Relaxed surfaces of Th3SrSb2 (P4/nmm)

Miller indices refer to the conventional cell with roughly a = 4.6 Å, c = 18.1 Å. A slab's termination, or an adsorbate's site, needn't be the most stable one. Unless it was free, the lattice is the bulk crystal's, which may come from another functional.

A (001) slab (4 Sb, 2 Sr and 6 Th atoms), relaxed in r2SCAN+rVV10:
12
Lattice="4.6291 0 0 0 4.6291 0 0 0 30.6784" pbc="T T F"
Sr 1.157 1.157 7.847
Sb 3.472 3.472 8.554
Th 3.472 1.157 11.016
Th 1.157 3.472 11.016
Sb 3.472 3.472 13.441
Th 1.157 1.157 13.999
Th 3.472 3.472 16.679
Sb 1.157 1.157 17.237
Th 3.472 1.157 19.663
Th 1.157 3.472 19.663
Sb 1.157 1.157 22.125
Sr 3.472 3.472 22.831

A (112) slab (16 Sb, 8 Sr and 24 Th atoms), relaxed in r2SCAN+rVV10:
48
Lattice="6.5466 0 0 0 18.9221 0 0 0 26.2888" pbc="T T F"
Sb 0 12.932 7.804
Sb 0 3.829 7.995
Sr 3.273 13.694 7.953
Th 3.273 4.235 8.451
Th 1.684 10.175 8.516
Th 4.863 10.175 8.516
Th 1.699 1.077 8.55
Th 4.847 1.077 8.55
Sr 0 16.227 8.868
Sb 3.273 17.035 9.038
Th 0 6.755 9.246
Sb 3.273 7.358 9.167
Sb 3.273 11.87 10.885
Sb 3.273 2.54 11.058
Th 0 3.131 11.219
Sr 0 12.577 11.154
Th 1.645 9.017 11.622
Th 4.902 9.017 11.622
Th 1.637 18.631 11.579
Th 4.909 18.631 11.579
Sr 3.273 15.115 11.988
Th 3.273 5.659 12.066
Sb 0 15.78 12.249
Sb 0 6.213 12.357
Sb 0 1.384 13.932
Sb 0 10.739 14.04
Th 3.273 1.939 14.223
Sr 3.273 11.405 14.301
Th 1.637 7.889 14.71
Th 4.909 7.889 14.71
Th 1.645 17.503 14.666
Th 4.902 17.503 14.666
Th 0 4.466 15.07
Sr 0 13.943 15.135
Sb 3.273 5.058 15.231
Sb 3.273 14.65 15.403
Th 0 0.842 17.042
Sb 3.273 0.239 17.121
Sb 3.273 9.485 17.25
Sr 0 10.293 17.42
Th 1.699 6.521 17.738
Th 4.847 6.521 17.738
Th 3.273 3.363 17.838
Th 1.684 16.345 17.772
Th 4.863 16.345 17.772
Sb 0 3.768 18.294
Sr 3.273 12.825 18.336
Sb 0 13.588 18.485

A (100) slab (12 Sb, 6 Sr and 18 Th atoms), relaxed in r2SCAN+rVV10:
36
Lattice="4.6291 0 0 0 17.7536 0 0 0 27.1928" pbc="T T F"
Th 1.157 4.465 7.658
Sr 3.472 16.386 7.66
Sb 3.472 2.179 7.759
Th 1.157 12.738 7.808
Sb 3.472 6.778 7.891
Th 3.472 9.974 8.298
Sb 1.157 15.592 9.94
Sr 1.157 1.282 10.032
Th 1.157 7.534 10.148
Th 3.472 13.161 10.087
Th 3.472 4.473 10.172
Sb 1.157 10.786 10.346
Sr 3.472 16.393 12.35
Sb 3.472 2.018 12.449
Th 1.157 4.48 12.433
Sb 3.472 6.928 12.429
Th 3.472 10.198 12.503
Th 1.157 13.26 12.468
Th 3.472 4.493 14.725
Th 1.157 7.555 14.689
Sb 1.157 15.736 14.743
Sr 1.157 1.361 14.843
Sb 1.157 10.826 14.764
Th 3.472 13.274 14.76
Sb 3.472 6.967 16.847
Th 3.472 10.22 17.045
Th 1.157 13.281 17.021
Th 1.157 4.593 17.106
Sr 3.472 16.472 17.161
Sb 3.472 2.161 17.253
Th 1.157 7.78 18.895
Sb 1.157 10.975 19.302
Th 3.472 5.016 19.385
Sb 1.157 15.574 19.434
Sr 1.157 1.367 19.533
Th 3.472 13.289 19.535

A (113) slab (16 Sb, 8 Sr and 24 Th atoms), relaxed in r2SCAN+rVV10:
48
Lattice="6.5466 0 0 3.2733 20.2884 0 0 0 26.0442" pbc="T T F"
Sr 3.273 19.435 7.744
Sb 6.547 5.529 7.911
Th 1.698 2.737 8.01
Th 4.848 2.737 8.01
Sb 6.547 20.08 8.022
Th 3.273 5.841 8.443
Sb 6.547 14.354 9.165
Th 4.882 11.553 9.532
Th 8.212 11.553 9.532
Sr 3.273 15.007 9.482
Th 6.547 8.139 9.71
Sb 3.273 8.721 9.783
Sr 6.547 17.529 10.42
Sb 3.273 3.731 10.723
Th 1.64 0.854 10.761
Th 4.907 0.854 10.761
Sb 3.273 18.165 10.878
Th 6.547 4.293 10.988
Sb 3.273 12.875 12.146
Th 3.273 6.586 12.319
Th 1.644 9.986 12.459
Th 4.902 9.986 12.459
Sr 6.547 13.558 12.474
Sb 6.547 7.095 12.687
Sb 6.547 2.103 13.357
Sr 3.273 15.928 13.57
Th 4.918 19.501 13.585
Th 8.175 19.501 13.585
Th 3.273 2.612 13.725
Sb 6.547 16.612 13.898
Th 6.547 4.905 15.056
Sb 6.547 11.322 15.166
Sb 3.273 5.467 15.322
Th 1.64 8.344 15.283
Th 4.907 8.344 15.283
Sr 3.273 11.958 15.625
Sb 3.273 0.477 16.262
Th 6.547 1.059 16.334
Th 4.938 17.933 16.512
Th 8.155 17.933 16.512
Sr 6.547 14.479 16.562
Sb 3.273 15.132 16.879
Th 3.273 3.357 17.601
Th 1.698 6.461 18.034
Th 4.848 6.461 18.034
Sb 3.273 9.407 18.023
Sb 6.547 3.669 18.133
Sr 6.547 10.051 18.3

A (223) slab (28 Sb, 14 Sr and 42 Th atoms), relaxed in r2SCAN+rVV10 with the first 30 atoms held:
84
Lattice="6.5466 0 0 3.2733 36.84 0 0 0 26.9382" pbc="T T F"
Sb 6.547 32.632 11.697
Th 3.273 8.543 11.828
Th 1.637 2.655 11.897
Th 4.91 2.655 11.897
Sr 3.273 33.36 11.899
Sb 6.547 9.07 11.973
Sb 6.547 23.407 12.542
Th 4.91 29.822 12.618
Th 8.183 29.822 12.618
Sr 6.547 35.958 12.617
Th 3.273 23.934 12.688
Sb 3.273 36.686 12.818
Sb 6.547 13.775 13.275
Th 6.547 26.527 13.405
Sr 3.273 14.504 13.476
Th 4.91 20.639 13.475
Th 8.183 20.639 13.475
Sb 3.273 27.054 13.551
Sb 6.547 4.551 14.12
Th 1.637 10.966 14.196
Th 4.91 10.966 14.196
Sr 6.547 17.101 14.194
Th 3.273 5.078 14.265
Sb 3.273 17.83 14.396
Sb 3.273 31.759 14.852
Th 6.547 7.671 14.983
Th 1.637 1.783 15.052
Th 4.91 1.783 15.052
Sb 3.273 8.198 15.128
Sr 6.547 32.487 15.053
Sb 6.547 6.329 7.893
Th 1.796 12.631 7.903
Th 4.75 12.631 7.903
Th 3.273 6.761 8.294
Sb 3.273 33.429 8.55
Th 1.696 3.653 8.723
Th 4.851 3.653 8.723
Sr 6.547 34.216 8.658
Sb 3.273 9.891 8.78
Th 6.547 9.365 8.86
Sb 3.273 24.326 9.402
Sr 3.273 36.805 9.417
Sb 3.273 0.779 9.53
Th 4.962 30.73 9.495
Th 8.131 30.73 9.495
Th 6.547 24.788 9.817
Sb 3.273 14.679 10.002
Sr 6.547 15.391 10.272
Th 4.961 21.63 10.297
Th 8.133 21.63 10.297
Sb 6.547 27.946 10.318
Th 3.273 27.354 10.437
Th 1.645 11.836 11.035
Th 4.901 11.836 11.035
Sr 3.273 18.027 10.986
Sb 3.273 5.377 11.069
Sb 6.547 18.777 11.117
Th 6.547 5.936 11.179
Th 6.547 23.111 15.642
Sb 3.273 22.524 15.755
Th 4.892 28.928 15.835
Th 8.201 28.928 15.835
Sr 3.273 35.063 15.783
Sb 6.547 35.838 15.991
Th 3.273 25.676 16.298
Sb 3.273 12.83 16.568
Th 4.872 19.733 16.613
Th 8.221 19.733 16.613
Sr 6.547 13.649 16.679
Sb 6.547 26.145 16.673
Sb 3.273 3.644 17.348
Th 6.547 4.227 17.251
Th 1.711 9.958 17.415
Th 4.835 9.958 17.415
Sr 3.273 16.244 17.426
Sb 6.547 17.028 17.546
Th 3.273 6.804 17.873
Sb 6.547 30.894 17.988
Th 1.684 0.858 18.226
Th 4.863 0.858 18.226
Sb 6.547 7.259 18.248
Sr 3.273 31.627 18.279
Sr 6.547 34.156 18.974
Sb 3.273 34.997 19.126

A (201) slab (20 Sb, 10 Sr and 30 Th atoms), relaxed in r2SCAN+rVV10:
60
Lattice="4.6291 0 0 0 35.8076 0 0 0 26.7473" pbc="T T F"
Sr 3.472 1.226 7.683
Sb 1.157 20 7.687
Th 3.472 22.122 7.877
Th 1.157 4.587 8.3
Sb 1.157 24.337 8.524
Th 3.472 7.183 9.199
Th 3.472 30.229 9.208
Sb 3.472 10.395 9.271
Th 1.157 12.679 9.312
Th 1.157 27.441 9.301
Sr 1.157 33.707 9.53
Sr 3.472 18.374 9.59
Sb 3.472 14.883 9.721
Sb 1.157 1.38 10.096
Th 1.157 21.699 10.446
Th 3.472 3.783 10.544
Th 3.472 24.728 10.845
Sb 1.157 6.08 11.096
Th 1.157 9.348 11.376
Sb 3.472 27.956 11.422
Th 1.157 30.324 11.55
Sb 3.472 32.742 11.791
Th 3.472 12.363 11.855
Sr 1.157 15.533 12.093
Sb 1.157 18.897 12.259
Sr 3.472 0.274 12.38
Th 3.472 21.339 12.644
Th 1.157 3.313 12.855
Sb 1.157 23.779 13.018
Th 3.472 6.416 13.305
Th 1.157 26.998 13.442
Sb 3.472 9.635 13.729
Th 3.472 30.101 13.893
Th 1.157 12.075 14.104
Sr 1.157 33.14 14.367
Sb 3.472 14.517 14.488
Sr 3.472 17.881 14.654
Th 1.157 21.051 14.892
Sb 1.157 0.672 14.956
Th 3.472 3.09 15.197
Sb 1.157 5.458 15.326
Th 3.472 24.066 15.371
Sb 3.472 27.334 15.651
Th 1.157 8.686 15.902
Th 1.157 29.631 16.203
Th 3.472 11.715 16.301
Sb 3.472 32.034 16.651
Sb 1.157 18.53 17.026
Sr 1.157 15.04 17.157
Sr 3.472 35.514 17.217
Th 3.472 5.973 17.446
Th 3.472 20.734 17.435
Th 1.157 3.185 17.539
Sb 1.157 23.019 17.477
Th 1.157 26.23 17.548
Sb 3.472 9.077 18.223
Th 3.472 28.827 18.447
Th 1.157 11.291 18.87
Sb 3.472 13.414 19.06
Sr 1.157 32.188 19.064

A (212) slab (24 Sb, 12 Sr and 36 Th atoms), relaxed in r2SCAN+rVV10:
72
Lattice="10.351 0 0 2.0702 18.23 0 0 0 27.664" pbc="T T F"
Sb 0.508 4.131 7.867
Sr 0.505 0.788 8.475
Th 8.755 6.496 8.504
Th 4.748 15.2 8.559
Th 6.892 12.294 8.654
Sb 6.873 9.135 8.79
Sr 3.593 3.517 8.882
Sb 9.994 13.133 8.942
Th 1.535 6.857 9.181
Th 7.755 15.575 9.256
Sb 3.608 0.087 9.556
Sb 6.658 4.488 9.838
Th 9.771 10.063 9.88
Th 4.718 7.096 10.088
Th 2.663 12.823 10.247
Th 11.003 15.914 10.208
Sr 6.711 1.109 10.385
Sb 2.613 9.614 10.687
Sr 9.8 3.974 11.067
Sb 5.698 13.689 11.153
Th 3.607 16.284 11.366
Th 7.651 7.344 11.451
Sb 9.823 0.65 11.656
Th 5.723 10.457 11.672
Sb 2.592 5.008 11.787
Th 8.824 13.3 12.036
Th 10.844 7.551 12.317
Th 6.712 16.578 12.275
Sr 2.589 1.614 12.554
Sb 8.8 10.127 12.892
Sb 11.913 14.177 12.921
Sr 5.667 4.479 13.047
Th 9.827 16.745 13.155
Th 3.681 7.806 13.276
Th 1.601 10.966 13.523
Sb 5.717 1.171 13.682
Sb 8.774 5.412 13.982
Th 4.609 13.847 14.141
Th 2.53 17.007 14.388
Th 6.734 8.067 14.509
Sr 8.825 2.103 14.617
Sb 4.649 10.635 14.743
Sb 7.762 14.685 14.772
Sr 1.551 4.969 15.11
Th 5.718 17.262 15.347
Th 9.85 8.235 15.389
Th 7.738 11.513 15.628
Sb 1.548 1.575 15.877
Sb 4.668 5.933 16.008
Th 10.839 14.355 15.992
Th 8.91 17.469 16.213
Th 2.603 8.529 16.297
Sb 10.864 11.124 16.511
Sr 4.691 2.609 16.597
Sb 3.598 15.198 16.977
Sr 7.78 5.473 17.279
Th 3.548 11.99 17.417
Th 5.558 8.899 17.456
Th 11.843 17.716 17.576
Sb 7.833 2.095 17.826
Th 6.79 14.75 17.784
Sb 10.884 6.496 18.108
Th 8.807 9.237 18.408
Th 4.675 17.955 18.483
Sb 6.568 11.679 18.722
Sr 0.547 3.066 18.782
Sb 9.689 15.678 18.874
Th 9.67 12.518 19.01
Th 1.462 9.612 19.105
Th 5.737 0.086 19.16
Sr 3.636 5.794 19.189
Sb 3.633 2.452 19.797

A (101) slab (12 Sb, 6 Sr and 18 Th atoms), relaxed in r2SCAN+rVV10 with the first 12 atoms held:
36
Lattice="4.6291 0 0 0 18.3471 0 0 0 28.2414" pbc="T T F"
Th 1.157 8.431 12.289
Sr 3.472 17.607 12.29
Th 3.472 11.302 13.038
Th 1.157 2.374 13.102
Sr 1.157 14.415 13.85
Th 3.472 5.244 13.85
Sb 3.472 8.376 14.667
Sb 1.157 17.754 14.72
Th 3.472 1.79 15.341
Th 1.157 10.718 15.277
Sb 3.472 13.1 15.899
Sb 1.157 4.131 15.952
Sr 3.472 0.646 7.729
Th 3.472 11.78 8.229
Th 1.157 9.085 8.266
Th 1.157 3.876 8.658
Sr 1.157 15.459 9.152
Th 3.472 6.436 9.597
Sb 1.157 0.647 10.164
Sb 3.472 9.543 10.393
Th 1.157 11.874 10.687
Th 3.472 2.976 10.81
Sb 3.472 14.255 11.295
Sb 1.157 5.258 11.567
Th 1.157 7.261 16.677
Sr 3.472 16.401 16.85
Th 3.472 10.148 17.443
Th 1.157 1.188 17.479
Th 3.472 4.151 18.298
Sr 1.157 13.275 18.721
Sb 3.472 7.267 19.007
Sb 1.157 16.783 19.286
Th 1.157 9.363 19.948
Th 3.472 0.591 20.008
Sb 1.157 2.858 20.223
Sb 3.472 11.457 20.398

A (213) slab (24 Sb, 12 Sr and 36 Th atoms), relaxed in r2SCAN+rVV10:
72
Lattice="10.351 0 0 -2.0702 18.8085 0 0 0 27.2607" pbc="T T F"
Sr 1.672 2.991 7.968
Th -1.316 15.497 8.174
Sb 4.564 4.284 8.474
Th 0.762 12.58 8.527
Sb 3.86 13.428 8.699
Th 1.642 15.908 8.901
Sb -0.439 18.607 8.872
Th 2.603 6.929 9.047
Sb 0.615 9.459 8.966
Th 5.718 7.196 9.471
Sr 4.685 0.953 9.59
Th 4.958 16.306 9.602
Sr 7.663 3.803 9.657
Th 3.539 10.459 9.918
Th 6.868 13.243 10.017
Sb 0.427 4.818 10.406
Th 8.836 7.48 10.387
Sb 6.759 10.075 10.732
Sb 7.787 0.595 10.784
Th 7.79 16.817 10.843
Sb -0.478 14.18 10.888
Sr 0.508 1.622 11.67
Sr 3.596 4.503 11.724
Th -0.509 11.018 11.704
Th 0.505 17.179 11.73
Th 1.353 7.906 11.797
Th 2.661 13.872 11.77
Sb 6.731 5.58 12.307
Th 4.622 8.163 12.512
Sb 5.728 14.848 12.517
Th 3.65 17.397 12.459
Sb 3.672 1.309 12.819
Sb 2.569 10.792 12.918
Th 5.737 11.692 13.427
Sr 6.787 2.332 13.543
Th 7.812 8.516 13.499
Sr 9.775 5.188 13.718
Th -1.596 14.636 13.833
Th 6.679 17.812 13.762
Sb 1.571 15.536 14.343
Sb 2.539 6.21 14.441
Sb 8.764 11.48 14.744
Th -0.481 18.165 14.749
Th 0.49 8.931 14.802
Sb 9.831 1.939 14.954
Sr 2.614 3.016 15.537
Th 3.635 9.149 15.531
Th 1.479 12.456 15.49
Th 2.787 18.422 15.464
Sr 5.702 5.897 15.591
Th 4.649 15.31 15.557
Th 6.702 9.511 16.417
Sb 4.618 12.148 16.373
Sb 8.775 6.924 16.476
Sb 7.732 16.253 16.528
Th 7.726 0.04 16.873
Sb 5.783 2.702 16.855
Th 7.623 13.085 17.243
Th 0.601 15.869 17.343
Sr 8.899 3.717 17.604
Sr 1.526 6.567 17.67
Th -0.817 10.021 17.659
Th 0.493 0.323 17.79
Th 3.608 0.59 18.214
Sb 3.525 16.869 18.295
Sb 4.58 7.721 18.388
Th 2.498 10.42 18.359
Sb 0.28 12.9 18.562
Th 3.379 13.748 18.733
Sb 1.647 3.235 18.787
Th 5.456 10.831 19.087
Sr 4.538 4.529 19.292

A (301) slab (28 Sb, 14 Sr and 42 Th atoms), relaxed in r2SCAN+rVV10:
84
Lattice="4.6291 0 0 0 53.4614 0 0 0 26.3587" pbc="T T F"
Sr 1.157 34.189 7.901
Th 1.157 4.571 8.136
Sb 1.157 37.511 8.165
Th 3.472 39.814 8.269
Sb 3.472 10.618 8.595
Th 1.157 12.956 8.559
Th 3.472 7.39 8.717
Sb 1.157 42.09 8.717
Sb 3.472 15.214 8.872
Sr 3.472 18.759 9.136
Th 3.472 48.057 9.145
Th 1.157 45.259 9.343
Th 1.157 22.293 9.504
Sr 1.157 51.716 9.453
Sb 3.472 28.204 9.706
Th 1.157 30.467 9.692
Sb 1.157 1.672 9.842
Sb 3.472 32.929 9.891
Th 3.472 24.988 10.131
Th 3.472 4.028 10.242
Sr 3.472 36.42 10.388
Sb 1.157 6.398 10.671
Th 1.157 9.679 10.757
Th 1.157 39.579 10.773
Th 3.472 42.625 11.006
Th 3.472 12.709 11.074
Sr 1.157 15.908 11.227
Sb 3.472 45.892 11.444
Sb 1.157 19.313 11.527
Th 1.157 48.278 11.475
Sb 3.472 50.731 11.632
Th 3.472 21.723 11.826
Th 1.157 27.372 11.919
Sr 3.472 0.651 12.147
Sb 1.157 24.093 12.164
Th 3.472 30.368 12.17
Th 1.157 3.704 12.543
Sr 1.157 33.482 12.48
Sb 1.157 36.885 12.802
Th 3.472 6.837 12.87
Th 3.472 39.35 13.029
Sb 3.472 10.066 13.111
Sb 1.157 41.792 13.248
Th 1.157 12.508 13.33
Th 1.157 45.021 13.489
Sb 3.472 14.973 13.557
Th 3.472 48.155 13.816
Sr 3.472 18.376 13.878
Th 1.157 21.49 14.189
Sb 3.472 27.765 14.194
Sr 1.157 51.207 14.211
Th 3.472 24.486 14.44
Th 1.157 30.135 14.533
Sb 1.157 1.127 14.727
Sb 3.472 32.545 14.832
Th 3.472 3.58 14.884
Sb 1.157 5.967 14.914
Sr 3.472 35.95 15.132
Th 1.157 39.149 15.285
Th 1.157 9.233 15.353
Th 3.472 12.279 15.586
Th 3.472 42.179 15.602
Sb 3.472 45.46 15.687
Sr 1.157 15.438 15.97
Th 1.157 47.83 16.117
Th 1.157 26.87 16.228
Sb 1.157 18.93 16.468
Sb 3.472 50.186 16.517
Th 3.472 21.391 16.667
Sb 1.157 23.654 16.653
Sr 3.472 0.143 16.906
Th 3.472 29.566 16.854
Th 3.472 6.6 17.016
Th 1.157 3.801 17.214
Sr 1.157 33.099 17.223
Sb 1.157 36.644 17.487
Sb 3.472 9.768 17.641
Th 1.157 44.468 17.642
Th 3.472 38.902 17.8
Sb 1.157 41.24 17.764
Th 1.157 12.044 18.09
Sb 3.472 14.347 18.194
Th 3.472 47.287 18.223
Sr 3.472 17.669 18.458
